Relaxed structures from a DFT study of an O vacancy near the interface of HfO2 on Si(001)

They can include metastable forms and reference structures, such as a clean host or a free molecule. Learned potentials proposed many of the starting structures, and made any amorphous part.

A periodic cell (H4Hf39O89Si104), relaxed in r2SCAN:
236
Lattice="10.8885 0 0 0 10.8885 0 -0.3885 -0.5417 31.6355" pbc="T T T"
O 1.329 9.343 0.154
O 1.195 4.147 0.267
Si 7.644 8.381 0.379
Si 0.162 10.475 0.396
Si 5.367 10.713 0.419
Si 2.405 3.068 0.537
Si 10.868 5.185 0.64
Si 7.447 3.174 0.73
Si 5.831 4.969 0.719
Si 2.394 8.214 0.679
Si 1.236 1.308 1.673
Si 9.329 9.474 1.692
Si 6.539 1.332 1.839
Si 9.306 4.021 1.917
Si 3.976 4.1 1.921
Si 6.698 6.792 1.889
Si 3.932 9.497 1.867
Si 1.14 6.741 1.96
Si 8.015 -0.025 3.108
Si 10.726 2.597 3.14
Si 2.553 0.009 3.168
Si 5.282 8.12 3.221
Si 10.63 8.145 3.196
Si 5.219 2.653 3.278
Si 2.586 5.436 3.265
Si 8.053 5.465 3.289
Si 9.356 1.297 4.538
Si 1.192 4.009 4.526
Si 1.159 9.516 4.515
Si 6.666 9.509 4.524
Si 3.875 1.308 4.622
Si 6.629 4.057 4.569
Si 3.912 6.799 4.617
Si 9.384 6.797 4.65
Si 5.29 -0.05 5.916
Si 10.7 -0.045 5.92
Si 2.525 2.687 5.948
Si 8.004 2.681 5.903
Si 5.268 5.409 5.948
Si 10.758 5.391 5.925
Si 2.518 8.161 5.917
Si 7.987 8.16 5.941
Si 1.162 1.323 7.287
Si 6.64 1.322 7.286
Si 3.9 4.046 7.31
Si 9.367 4.043 7.266
Si 1.202 6.765 7.304
Si 6.632 6.787 7.287
Si 3.909 9.493 7.272
Si 9.351 9.495 7.313
Si 2.549 -0.032 8.618
Si 10.71 2.692 8.646
Si 8.011 5.418 8.612
Si 5.252 8.126 8.642
Si 7.988 -0.035 8.674
Si 5.273 2.677 8.656
Si 2.555 5.41 8.685
Si 10.709 8.119 8.661
Si 3.884 1.313 10.008
Si 9.36 1.342 10.013
Si 1.176 4.036 10.035
Si 6.655 4.072 9.976
Si 9.349 6.746 10.022
Si 3.932 6.767 10.037
Si 1.21 9.492 9.987
Si 6.597 9.482 10.02
Si -0.135 -0.019 11.338
Si 8.013 2.738 11.346
Si 5.222 -0.046 11.381
Si 2.539 2.667 11.396
Si 5.301 5.388 11.379
Si 10.715 5.4 11.406
Si 2.558 8.14 11.365
Si 7.939 8.078 11.362
Si 6.579 1.416 12.63
Si 9.348 9.484 12.589
Si 3.933 4.023 12.728
Si 1.234 6.762 12.725
Si 1.19 1.312 12.794
Si 9.357 4.049 12.796
Si 6.618 6.718 12.811
Si 3.878 9.472 12.79
Si 7.981 0.03 13.816
Si 10.682 8.137 13.962
Si 5.271 2.688 14.137
Si 2.637 5.404 14.095
Si 5.212 8.071 14.149
Si 2.538 -0.045 14.192
Si -0.134 2.714 14.168
Si 7.988 5.359 14.212
Si 6.678 9.576 15.164
Si 9.233 1.31 15.307
Si 9.463 6.754 15.417
Si 1.113 9.408 15.434
Si 1.302 4.08 15.513
Si 3.963 1.288 15.558
Si 6.586 4.018 15.622
Si 3.909 6.711 15.645
Si 8.108 8.324 16.449
Si 10.321 10.593 16.564
Si 0.329 5.849 16.726
Si 1.97 7.606 16.666
Si 5.553 -0.021 16.754
Si 7.68 2.288 16.796
Si 2.899 2.938 16.874
Si 5.114 5.188 17.118
O 9.175 9.473 17.21
O 6.638 1.097 17.332
O 6.983 7.622 17.353
O 4.01 3.992 17.563
O 10.583 0.42 18.026
H 8.386 2.83 17.983
O 5.003 9.889 17.973
H 2.149 8.04 18.07
O 2.322 2.278 18.25
O -0.027 5.4 18.237
O 5.663 5.746 18.568
Hf 5.948 8 19.035
Hf 9.231 10.229 19.311
O 7.692 9.003 19.424
Hf 0.987 1.409 19.467
O 1.668 10.303 19.547
O 3.887 7.898 19.573
Hf 3.668 10.01 19.706
O 10.563 2.852 19.785
O 8.575 6.18 19.836
O 8.102 0.907 19.881
O 4.39 1.043 19.961
O 5.996 3.08 19.964
Hf 10.095 4.871 19.986
Hf 4.011 3.169 20.216
O 10.102 8.741 20.314
Hf 6.773 4.939 20.44
O 2.642 4.64 20.495
O 5.464 9.679 20.644
O 8.496 3.803 20.689
O 6.479 7.108 20.728
O 10.487 0.382 20.79
Hf 6.287 0.779 20.81
O 2.102 2.011 21.056
Hf 3.342 6.618 21.126
Hf 8.367 7.811 21.138
Hf 9.204 2.028 21.384
O 0.406 5.282 21.511
Hf 0.856 9.592 21.483
O 1.542 7.656 21.583
O 2.949 10.08 21.638
O 7.563 9.982 21.903
O 7.291 1.947 22.169
O 4.088 2.891 22.248
Hf 1.706 3.823 22.279
O 4.439 7.638 22.348
O 9.163 6.342 22.399
O -0.205 2.842 22.549
O 6.878 4.987 22.472
O 5.244 0.454 22.672
Hf 3.208 0.875 22.747
Hf 5.679 9.099 22.786
O 3.086 5.422 22.926
O 10.195 8.755 22.861
Hf 0.18 6.775 22.991
Hf 5.046 4.525 23.245
O 7.43 7.979 23.203
O 1.083 -0.222 23.257
O 9.224 0.791 23.388
O 2.055 2.279 23.675
Hf 8.621 9.774 23.702
O 0.892 5.057 24.042
Hf 7.846 6.025 24.01
Hf 0.217 1.501 24.081
Hf 6.787 1.495 24.085
O 1.658 7.739 24.341
O 6.09 3.281 24.426
O 3.31 -0.245 24.49
O 5.75 6.011 24.528
O 6.677 10.36 24.479
O 9.954 6.671 24.825
O 4.963 8.596 24.765
Hf 2.648 6.002 24.944
O 3.685 4.239 25.109
O 8.566 4.448 25.197
Hf 1.668 9.59 25.266
O 0.271 2.879 25.536
O 5.112 1.369 25.564
O 8.895 9.636 25.686
O 0.736 0.417 25.79
O 8.016 1.522 25.752
Hf 10.535 4.82 25.758
O 7.668 7.081 25.819
Hf 4.803 10.298 25.893
Hf 5.689 7.268 26.111
Hf 4.375 2.997 26.444
O 1.427 5.673 26.534
O 3.675 6.839 26.495
Hf 9.43 7.789 26.558
O 0.369 8.719 26.732
Hf 7.79 3.304 26.807
O 3.069 9.502 26.783
O 5.933 4.206 26.904
O 6.243 9.214 27.053
Hf 8.021 -0.12 27.29
O 9.769 3.39 27.338
Hf 0.478 1.839 27.358
O 2.503 2.708 27.36
O 9.902 6.003 27.494
O 4.505 0.348 27.928
O 9.826 0.505 27.863
O 7.091 1.714 27.988
Hf 2.337 6.677 28.116
O 6.138 6.746 28.116
O 8.908 8.908 28.202
O 1.441 0.233 28.548
O 7.834 4.334 28.727
O 3.676 5.3 28.689
Hf -0.06 9.733 28.69
O 4.739 2.964 28.774
Hf 3.136 9.944 28.8
Hf 5.867 4.901 28.883
Hf 10.073 4.632 29.006
O 1.657 8.476 29
O 0.518 2.988 29.091
O 6.957 -0.423 29.186
Hf 2.493 3.638 29.169
O 1.194 5.38 29.172
O 4.404 8.467 29.241
Hf 6.386 8.498 29.179
Hf 5.652 1.179 29.274
O 7.505 7.363 30.488
O 10.213 10.243 30.515
O 4.442 -0.019 30.643
O 2.774 2.427 30.738
O 5.372 4.868 30.8
H 7.264 2.293 30.883
O 9.769 5.115 30.907
H 2.656 6.993 31.159
O 6.099 9.023 31.573

A periodic cell (H4Hf39O89Si104, charge +1, net moment 1 μB), relaxed in r2SCAN:
236
Lattice="10.8885 0 0 0 10.8885 0 -0.3885 -0.5417 31.6355" pbc="T T T"
O 1.319 9.342 0.145
O 1.199 4.151 0.249
Si 7.635 8.367 0.38
Si 0.152 10.473 0.403
Si 5.349 10.692 0.413
Si 2.398 3.062 0.542
Si 10.865 5.179 0.637
Si 7.435 3.167 0.726
Si 5.822 4.963 0.722
Si 2.38 8.21 0.678
Si 1.227 1.306 1.677
Si 9.317 9.469 1.69
Si 6.525 1.322 1.828
Si 9.301 4.014 1.911
Si 3.966 4.097 1.924
Si 6.688 6.785 1.892
Si 3.919 9.488 1.869
Si 1.129 6.737 1.961
Si 8.003 -0.029 3.104
Si 10.718 2.595 3.143
Si 2.546 0.007 3.17
Si 5.275 8.116 3.224
Si 10.62 8.142 3.197
Si 5.211 2.646 3.275
Si 2.577 5.434 3.267
Si 8.049 5.459 3.286
Si 9.345 1.294 4.537
Si 1.184 4.007 4.529
Si 1.151 9.514 4.515
Si 6.658 9.507 4.525
Si 3.869 1.306 4.624
Si 6.623 4.052 4.566
Si 3.904 6.796 4.619
Si 9.376 6.794 4.651
Si 5.285 -0.05 5.919
Si 10.692 -0.045 5.919
Si 7.998 2.68 5.904
Si 5.263 5.407 5.947
Si 10.752 5.391 5.928
Si 2.512 8.161 5.918
Si 7.98 8.159 5.943
Si 2.519 2.686 5.951
Si 1.155 1.322 7.288
Si 6.634 1.323 7.288
Si 3.896 4.047 7.311
Si 9.361 4.043 7.267
Si 1.197 6.767 7.306
Si 6.626 6.787 7.289
Si 3.902 9.493 7.274
Si 9.346 9.496 7.313
Si 2.542 -0.031 8.62
Si 10.705 2.694 8.649
Si 8.005 5.419 8.614
Si 5.248 8.128 8.644
Si 7.985 -0.032 8.675
Si 5.27 2.681 8.658
Si 2.552 5.413 8.686
Si 10.705 8.123 8.662
Si 3.878 1.317 10.007
Si 9.356 1.345 10.018
Si 1.173 4.04 10.036
Si 6.651 4.076 9.981
Si 9.346 6.75 10.022
Si 3.929 6.769 10.042
Si 1.206 9.494 9.993
Si 6.594 9.487 10.021
Si -0.137 -0.013 11.343
Si 5.22 -0.036 11.38
Si 2.538 2.674 11.397
Si 8.011 2.745 11.352
Si 5.299 5.391 11.386
Si 10.713 5.406 11.405
Si 2.557 8.143 11.372
Si 7.936 8.083 11.36
Si 6.571 1.427 12.636
Si 9.344 9.487 12.588
Si 3.93 4.026 12.738
Si 1.233 6.76 12.732
Si 1.19 1.323 12.796
Si 9.357 4.059 12.8
Si 6.62 6.724 12.813
Si 3.88 9.482 12.789
Si 7.974 0.035 13.811
Si 10.68 8.141 13.96
Si 2.635 5.402 14.112
Si 5.212 8.08 14.146
Si 2.543 -0.031 14.19
Si -0.132 2.725 14.171
Si 5.272 2.703 14.154
Si 7.991 5.369 14.22
Si 6.677 9.583 15.166
Si 9.222 1.327 15.292
Si 9.47 6.76 15.426
Si 1.118 9.419 15.418
Si 1.298 4.081 15.545
Si 3.966 1.292 15.575
Si 6.59 4.04 15.642
Si 3.909 6.728 15.644
Si 8.121 8.341 16.442
Si 10.333 -0.271 16.527
Si 0.34 5.869 16.742
Si 1.974 7.629 16.664
Si 5.562 -0.021 16.768
Si 7.68 2.296 16.799
Si 2.925 2.956 16.894
Si 5.122 5.236 17.133
O 9.189 9.502 17.198
O 6.644 1.101 17.349
O 7.018 7.665 17.389
O 4.028 4.024 17.585
O 10.605 0.461 17.991
H 8.398 2.828 17.983
O 5.018 9.885 18.003
H 2.149 8.074 18.065
O 2.448 2.308 18.346
O 0.01 5.436 18.27
O 5.646 5.849 18.578
Hf 5.946 8.016 19.041
Hf 9.239 10.254 19.26
Hf 0.965 1.422 19.443
O 7.677 9.072 19.446
O 1.671 10.328 19.531
O 3.856 7.897 19.593
Hf 3.655 9.992 19.704
O 10.579 2.892 19.773
O 8.598 6.226 19.811
O 8.118 0.933 19.875
O 5.863 3.37 19.882
O 4.497 0.997 19.976
Hf 3.954 3.053 20.05
Hf 10.122 4.909 20.002
O 10.116 8.777 20.263
Hf 6.84 5.047 20.424
O 2.801 4.654 20.481
O 8.497 3.842 20.68
O 5.422 9.594 20.693
O 10.488 0.415 20.769
O 6.519 7.15 20.759
Hf 6.362 0.578 20.855
O 2.118 1.994 21.026
Hf 3.246 6.664 21.142
Hf 8.419 7.861 21.152
Hf 9.192 2.06 21.373
O 0.51 5.293 21.483
Hf 0.829 9.628 21.475
O 1.514 7.693 21.586
O 2.921 10.104 21.631
O 7.558 9.96 21.903
O 7.268 1.919 22.13
O 4.095 2.924 22.178
Hf 1.769 3.797 22.273
O 9.173 6.295 22.358
O 4.397 7.616 22.362
O -0.185 2.838 22.529
O 6.824 4.994 22.453
O 5.26 0.41 22.693
Hf 3.246 0.869 22.744
O 10.135 8.723 22.789
Hf 5.674 9.023 22.826
O 3.099 5.404 22.928
Hf 0.177 6.756 22.999
O 7.456 7.967 23.217
O 1.032 -0.252 23.269
Hf 5.043 4.48 23.31
O 9.198 0.8 23.386
O 2.072 2.26 23.661
Hf 8.623 9.769 23.735
O 0.898 5.04 24.035
Hf 7.849 6.007 24.009
Hf 0.215 1.499 24.073
Hf 6.81 1.471 24.08
O 1.648 7.722 24.334
O 6.144 3.269 24.419
O 3.303 -0.255 24.478
O 5.759 6.001 24.536
O 6.701 10.338 24.483
O 9.947 6.659 24.807
O 4.961 8.586 24.773
Hf 2.648 5.991 24.955
O 3.71 4.218 25.122
O 8.57 4.436 25.186
Hf 1.66 9.579 25.277
O 0.283 2.869 25.528
O 5.112 1.368 25.553
O 8.922 9.627 25.69
O 0.732 0.411 25.784
O 8.019 1.501 25.755
Hf 10.539 4.804 25.758
O 7.675 7.073 25.81
Hf 4.791 10.297 25.902
Hf 5.699 7.26 26.133
Hf 4.364 2.965 26.493
O 1.431 5.664 26.534
O 3.678 6.835 26.49
Hf 9.438 7.772 26.572
O 0.374 8.698 26.727
Hf 7.789 3.288 26.809
O 3.065 9.508 26.781
O 5.93 4.184 26.904
O 6.237 9.202 27.049
Hf 8.02 -0.133 27.303
O 9.772 3.379 27.325
Hf 0.474 1.825 27.363
O 2.493 2.699 27.376
O 9.902 5.986 27.484
O 4.505 0.349 27.925
O 9.823 0.495 27.867
O 7.089 1.698 27.99
Hf 2.351 6.675 28.13
O 6.147 6.731 28.119
O 8.911 8.895 28.201
O 1.437 0.225 28.544
O 7.837 4.317 28.719
O 3.678 5.28 28.682
Hf -0.061 9.726 28.71
O 4.741 2.947 28.775
Hf 3.135 9.943 28.817
Hf 5.869 4.885 28.891
Hf 10.068 4.62 29.01
O 1.653 8.476 29
O 0.506 2.98 29.093
O 6.951 -0.441 29.185
Hf 2.477 3.633 29.189
O 1.192 5.378 29.168
O 4.377 8.428 29.203
Hf 6.368 8.482 29.198
Hf 5.657 1.166 29.29
O 7.495 7.347 30.486
O 10.205 10.247 30.518
O 4.421 -0.059 30.617
O 2.771 2.412 30.739
O 5.369 4.86 30.798
H 7.239 2.291 30.871
O 9.768 5.111 30.901
H 2.643 6.991 31.155
O 6.077 9.001 31.548

A periodic cell (H4Hf39O89Si104), relaxed in r2SCAN:
236
Lattice="10.8885 0 0 0 10.8885 0 -0.3885 -0.5417 31.6355" pbc="T T T"
O 1.316 9.342 0.135
O 1.217 4.175 0.224
Si 7.634 8.364 0.39
Si 0.151 10.473 0.417
Si 5.342 10.688 0.411
Si 2.39 3.061 0.568
Si 10.867 5.182 0.641
Si 7.427 3.168 0.735
Si 5.821 4.971 0.732
Si 2.375 8.214 0.69
Si 1.218 1.308 1.699
Si 9.314 9.47 1.704
Si 6.519 1.318 1.832
Si 9.305 4.014 1.918
Si 3.965 4.101 1.936
Si 6.688 6.788 1.909
Si 3.916 9.491 1.88
Si 1.126 6.74 1.974
Si 8 -0.027 3.12
Si 2.547 0.011 3.19
Si 10.714 2.598 3.165
Si 5.274 8.12 3.241
Si 10.619 8.144 3.216
Si 5.211 2.648 3.288
Si 2.576 5.439 3.284
Si 8.054 5.461 3.301
Si 1.153 9.516 4.538
Si 6.659 9.509 4.548
Si 3.871 1.31 4.648
Si 9.343 1.295 4.561
Si 1.186 4.01 4.552
Si 6.628 4.053 4.585
Si 3.905 6.798 4.642
Si 9.379 6.794 4.675
Si 5.286 -0.047 5.944
Si 10.693 -0.043 5.944
Si 8.002 2.681 5.93
Si 2.516 8.162 5.943
Si 2.522 2.688 5.976
Si 5.268 5.41 5.969
Si 10.756 5.394 5.954
Si 7.984 8.161 5.966
Si 1.158 1.322 7.317
Si 6.638 1.323 7.317
Si 3.901 4.049 7.339
Si 9.368 4.043 7.297
Si 1.204 6.768 7.336
Si 6.632 6.788 7.318
Si 3.907 9.493 7.303
Si 9.349 9.498 7.342
Si 2.546 -0.031 8.647
Si 8.017 5.425 8.641
Si 7.99 -0.03 8.702
Si 5.275 2.681 8.685
Si 10.71 2.694 8.678
Si 2.561 5.416 8.714
Si 5.254 8.129 8.674
Si 10.711 8.124 8.689
Si 3.882 1.315 10.036
Si 6.66 4.081 10.006
Si 1.212 9.494 10.026
Si 9.36 1.343 10.051
Si 1.179 4.044 10.066
Si 3.938 6.769 10.076
Si 9.358 6.753 10.058
Si 6.601 9.49 10.053
Si -0.136 -0.016 11.369
Si 5.224 -0.034 11.403
Si 2.545 2.674 11.416
Si 8.018 2.749 11.373
Si 5.314 5.393 11.41
Si 10.731 5.414 11.434
Si 2.563 8.138 11.397
Si 7.95 8.088 11.383
Si 9.352 9.485 12.625
Si 6.574 1.433 12.653
Si 1.195 1.323 12.816
Si 3.952 4.013 12.754
Si 9.369 4.066 12.821
Si 6.64 6.726 12.839
Si 1.259 6.752 12.774
Si 3.89 9.478 12.813
Si 7.979 0.043 13.795
Si 10.69 8.13 13.954
Si 2.669 5.395 14.099
Si 2.547 -0.034 14.186
Si -0.123 2.73 14.177
Si 5.281 2.694 14.152
Si 8.01 5.375 14.233
Si 5.228 8.075 14.157
Si 6.676 9.607 15.163
Si 9.208 1.338 15.283
Si 9.496 6.764 15.438
Si 1.115 9.422 15.402
Si 1.318 4.108 15.531
Si 3.984 1.276 15.568
Si 6.592 4.032 15.637
Si 3.93 6.702 15.649
Si 8.138 8.356 16.387
Si 10.339 -0.262 16.461
Si 2.001 7.641 16.619
Si 5.576 -0.007 16.75
Si 0.386 5.898 16.707
Si 7.678 2.295 16.773
Si 2.941 2.962 16.814
Si 5.14 5.219 17.115
O 9.198 9.518 17.183
O 6.638 1.116 17.383
O 7.066 7.687 17.399
O 4.058 3.979 17.647
O 10.629 0.47 17.957
H 8.398 2.844 17.956
H 2.216 8.13 18.006
O 5.032 9.897 18.024
O 2.437 2.312 18.288
O 0.085 5.432 18.261
O 5.684 5.853 18.569
Hf 5.954 8.026 18.985
Hf 9.241 10.27 19.185
Hf 0.963 1.427 19.372
O 7.669 9.105 19.464
O 1.688 10.363 19.535
O 3.839 7.918 19.623
Hf 3.668 10.009 19.679
O 10.58 2.897 19.756
Hf 3.922 3.068 19.848
O 8.697 6.262 19.79
O 8.145 0.948 19.863
O 4.518 1.026 20.016
O 5.808 3.488 19.954
Hf 10.208 4.922 19.964
O 10.132 8.819 20.212
Hf 6.938 5.084 20.346
O 3.09 4.765 20.509
O 8.534 3.882 20.659
O 6.556 7.136 20.703
O 5.406 9.602 20.719
O 10.51 0.446 20.761
Hf 6.399 0.563 20.833
O 2.161 2.126 20.937
Hf 8.461 7.878 21.112
Hf 3.167 6.754 21.162
Hf 9.219 2.087 21.338
O 0.647 5.296 21.435
Hf 0.799 9.673 21.46
O 1.473 7.738 21.599
O 2.884 10.174 21.638
O 7.564 9.968 21.913
O 7.285 1.943 22.089
O 4.106 2.94 22.249
Hf 1.857 3.783 22.291
O 6.603 5.069 22.346
O 9.164 6.217 22.348
O 4.423 7.604 22.332
O -0.163 2.833 22.524
O 5.325 0.42 22.701
Hf 3.342 0.916 22.703
O 10.067 8.652 22.702
Hf 5.694 9.021 22.811
O 3.172 5.397 22.964
Hf 0.163 6.725 22.998
O 7.458 7.949 23.188
O 0.885 -0.362 23.34
O 9.152 0.813 23.399
Hf 5.052 4.356 23.451
O 2.062 2.198 23.626
Hf 8.644 9.745 23.723
Hf 6.895 1.442 24.042
O 0.921 5.021 24.023
Hf 7.808 6.002 23.986
Hf 0.201 1.482 24.075
O 1.66 7.688 24.329
O 3.301 -0.239 24.427
O 6.36 3.285 24.448
O 6.731 10.324 24.484
O 5.754 5.975 24.575
O 9.964 6.662 24.793
O 4.961 8.596 24.754
Hf 2.666 5.972 24.967
O 3.735 4.144 25.189
O 8.587 4.468 25.169
Hf 1.655 9.581 25.253
O 5.13 1.404 25.503
O 0.29 2.863 25.518
O 8.947 9.628 25.673
O 0.761 0.426 25.8
O 8.059 1.476 25.76
Hf 10.544 4.799 25.755
O 7.676 7.097 25.76
Hf 4.795 10.325 25.862
Hf 5.702 7.286 26.14
O 1.437 5.651 26.533
O 3.681 6.837 26.493
Hf 4.336 2.879 26.619
Hf 9.45 7.773 26.559
O 0.383 8.691 26.702
Hf 7.758 3.282 26.752
O 3.082 9.544 26.752
O 5.891 4.146 26.918
O 6.232 9.226 27.031
Hf 8.018 -0.134 27.29
O 9.747 3.377 27.296
Hf 0.45 1.827 27.372
O 2.45 2.703 27.442
O 9.891 5.986 27.466
O 4.493 0.425 27.893
O 9.818 0.486 27.874
O 7.07 1.695 27.964
Hf 2.343 6.668 28.14
O 6.153 6.736 28.109
O 8.913 8.888 28.187
O 1.429 0.227 28.549
O 7.825 4.319 28.688
O 3.653 5.268 28.705
Hf -0.063 9.725 28.728
O 4.746 2.945 28.822
Hf 3.144 9.962 28.791
Hf 5.857 4.885 28.896
Hf 10.01 4.619 29.005
O 1.663 8.487 28.979
O 0.446 2.988 29.107
O 6.954 -0.442 29.175
O 1.155 5.394 29.166
O 4.378 8.439 29.166
Hf 6.371 8.484 29.214
Hf 5.673 1.169 29.313
Hf 2.406 3.65 29.251
O 7.497 7.347 30.486
O 10.203 10.246 30.523
O 4.423 -0.072 30.591
O 2.749 2.392 30.751
O 5.391 4.88 30.802
H 7.204 2.293 30.865
O 9.758 5.103 30.898
H 2.639 7 31.16
O 6.068 8.993 31.524

A periodic cell (H4Hf39O89Si104), relaxed in r2SCAN:
236
Lattice="10.8885 0 0 0 10.8885 0 -0.3885 -0.5417 31.6355" pbc="T T T"
O 1.33 9.349 0.154
O 1.195 4.153 0.266
Si 7.648 8.386 0.384
Si 0.159 10.477 0.398
Si 5.37 10.717 0.418
Si 2.4 3.07 0.542
Si 10.863 5.188 0.636
Si 7.446 3.177 0.732
Si 5.83 4.972 0.72
Si 2.394 8.218 0.68
Si 1.231 1.312 1.675
Si 9.329 9.479 1.697
Si 6.538 1.337 1.842
Si 9.304 4.026 1.919
Si 3.974 4.104 1.922
Si 6.696 6.796 1.89
Si 3.933 9.503 1.865
Si 1.136 6.746 1.957
Si 8.014 -0.018 3.111
Si 10.724 2.603 3.142
Si 2.554 0.014 3.168
Si 5.282 8.126 3.221
Si 10.631 8.15 3.199
Si 5.218 2.659 3.279
Si 2.583 5.443 3.264
Si 8.052 5.471 3.29
Si 9.355 1.304 4.541
Si 1.19 4.016 4.527
Si 1.159 9.523 4.516
Si 6.665 9.516 4.525
Si 3.874 1.315 4.623
Si 6.628 4.064 4.571
Si 3.91 6.806 4.616
Si 9.383 6.804 4.652
Si 5.29 -0.042 5.917
Si 10.7 -0.037 5.921
Si 2.524 2.695 5.949
Si 8.004 2.689 5.905
Si 5.267 5.418 5.947
Si 10.757 5.399 5.927
Si 2.519 8.169 5.918
Si 7.986 8.168 5.943
Si 1.162 1.332 7.288
Si 6.639 1.331 7.287
Si 3.899 4.056 7.31
Si 9.367 4.052 7.267
Si 1.202 6.774 7.305
Si 6.63 6.796 7.288
Si 3.908 9.502 7.273
Si 9.351 9.505 7.313
Si 2.548 -0.022 8.619
Si 10.71 2.702 8.647
Si 8.009 5.428 8.613
Si 5.253 8.137 8.644
Si 7.989 -0.025 8.674
Si 5.273 2.689 8.656
Si 2.555 5.42 8.686
Si 10.708 8.13 8.661
Si 3.883 1.325 10.007
Si 9.361 1.353 10.015
Si 1.176 4.047 10.036
Si 6.654 4.083 9.977
Si 3.932 6.778 10.039
Si 9.348 6.758 10.021
Si 1.209 9.503 9.989
Si 6.598 9.494 10.021
Si -0.134 -0.007 11.341
Si 8.013 2.751 11.347
Si 5.224 -0.029 11.38
Si 2.541 2.679 11.397
Si 5.301 5.399 11.382
Si 10.713 5.412 11.404
Si 7.939 8.09 11.362
Si 2.559 8.152 11.366
Si 6.579 1.431 12.634
Si 9.347 9.496 12.589
Si 3.934 4.033 12.733
Si 1.234 6.771 12.724
Si 1.191 1.326 12.795
Si 9.354 4.064 12.796
Si 6.619 6.731 12.812
Si 3.88 9.49 12.786
Si 7.979 0.043 13.818
Si 10.683 8.15 13.958
Si 5.277 2.705 14.146
Si 2.633 5.412 14.097
Si 5.212 8.09 14.142
Si 2.545 -0.027 14.192
Si -0.137 2.729 14.165
Si 7.987 5.372 14.217
Si 6.676 9.59 15.168
Si 9.227 1.331 15.304
Si 9.467 6.768 15.417
Si 1.116 9.425 15.424
Si 1.297 4.087 15.517
Si 3.968 1.304 15.566
Si 6.585 4.041 15.639
Si 3.906 6.733 15.631
Si 8.118 8.344 16.445
Si 10.333 -0.27 16.549
Si 0.332 5.861 16.727
Si 1.97 7.623 16.66
Si 5.557 -0.009 16.767
Si 7.681 2.305 16.806
Si 2.9 2.955 16.881
Si 5.101 5.228 17.117
O 9.19 9.494 17.199
O 6.648 1.105 17.336
O 7.007 7.656 17.371
O 3.986 4.044 17.54
O 10.604 0.441 18.014
H 8.406 2.837 17.985
O 5.012 9.903 17.997
H 2.155 8.06 18.061
O -0.019 5.41 18.239
O 2.358 2.274 18.265
O 5.626 5.834 18.557
Hf 5.941 8.008 19.04
Hf 9.253 10.237 19.286
O 7.682 9.053 19.438
Hf 0.997 1.42 19.471
O 1.673 10.309 19.545
O 3.865 7.898 19.585
Hf 3.663 10.007 19.718
O 10.572 2.863 19.791
O 5.97 3.266 19.761
O 8.589 6.211 19.822
O 8.117 0.911 19.875
O 4.477 1.018 20.018
Hf 10.094 4.883 19.985
Hf 4.065 3.159 20.231
O 10.115 8.745 20.283
Hf 6.771 4.983 20.431
O 2.662 4.605 20.494
O 8.491 3.821 20.69
O 6.496 7.133 20.741
O 5.433 9.594 20.681
O 10.489 0.387 20.784
Hf 6.349 0.595 20.846
O 2.119 1.982 21.066
Hf 3.326 6.59 21.119
Hf 8.395 7.821 21.137
Hf 9.188 2.042 21.37
O 0.42 5.274 21.503
Hf 0.848 9.587 21.48
O 1.534 7.65 21.585
O 2.936 10.075 21.645
O 7.548 9.964 21.91
O 7.255 1.92 22.128
O 4.144 2.848 22.26
Hf 1.702 3.799 22.268
O 9.164 6.325 22.388
O 4.419 7.584 22.369
O -0.21 2.828 22.548
O 6.882 4.988 22.474
O 5.257 0.382 22.703
Hf 3.232 0.863 22.747
O 10.159 8.734 22.822
Hf 5.663 9.025 22.818
O 3.082 5.382 22.924
Hf 0.179 6.762 22.99
Hf 5.061 4.506 23.247
O 7.438 7.969 23.22
O 1.052 -0.261 23.274
O 9.196 0.789 23.381
O 2.056 2.256 23.667
Hf 8.616 9.763 23.722
O 0.888 5.04 24.036
Hf 7.848 6.012 24.009
Hf 0.212 1.481 24.073
Hf 6.787 1.479 24.068
O 1.653 7.72 24.342
O 6.151 3.28 24.424
O 3.298 -0.26 24.495
O 5.749 6.003 24.533
O 6.694 10.343 24.516
O 9.952 6.662 24.821
O 4.954 8.582 24.774
Hf 2.649 5.978 24.937
O 3.696 4.215 25.113
O 8.573 4.441 25.19
Hf 1.664 9.573 25.27
O 5.099 1.371 25.538
O 0.269 2.86 25.529
O 8.018 1.506 25.744
O 8.926 9.622 25.687
O 0.729 0.401 25.792
Hf 10.535 4.8 25.753
O 7.667 7.069 25.828
Hf 4.804 10.297 25.89
Hf 5.687 7.252 26.124
Hf 4.358 2.975 26.463
O 1.427 5.649 26.526
O 3.669 6.822 26.492
Hf 9.432 7.767 26.564
O 0.376 8.691 26.744
Hf 7.775 3.292 26.781
O 3.074 9.487 26.783
O 5.917 4.194 26.903
O 6.241 9.202 27.053
Hf 8.016 -0.129 27.278
O 9.755 3.37 27.327
Hf 0.466 1.823 27.356
O 2.488 2.696 27.367
O 9.902 5.982 27.489
O 4.501 0.351 27.915
O 9.819 0.488 27.864
O 7.079 1.704 27.971
Hf 2.321 6.661 28.108
O 6.132 6.736 28.124
O 8.902 8.891 28.201
O 1.435 0.219 28.546
O 7.825 4.322 28.716
O 3.661 5.29 28.691
Hf -0.064 9.72 28.694
O 4.73 2.954 28.779
Hf 3.136 9.932 28.793
Hf 5.859 4.887 28.881
Hf 10.052 4.61 29.001
O 1.662 8.464 29.004
O 0.5 2.973 29.091
O 6.959 -0.426 29.179
Hf 2.473 3.63 29.175
O 1.178 5.367 29.166
Hf 6.398 8.494 29.182
Hf 5.651 1.172 29.269
O 4.418 8.478 29.25
O 7.514 7.365 30.495
O 10.207 10.236 30.516
O 4.449 -0.013 30.642
O 2.765 2.422 30.741
O 5.373 4.867 30.799
H 7.261 2.297 30.884
O 9.761 5.106 30.901
H 2.655 6.995 31.16
O 6.105 9.029 31.574
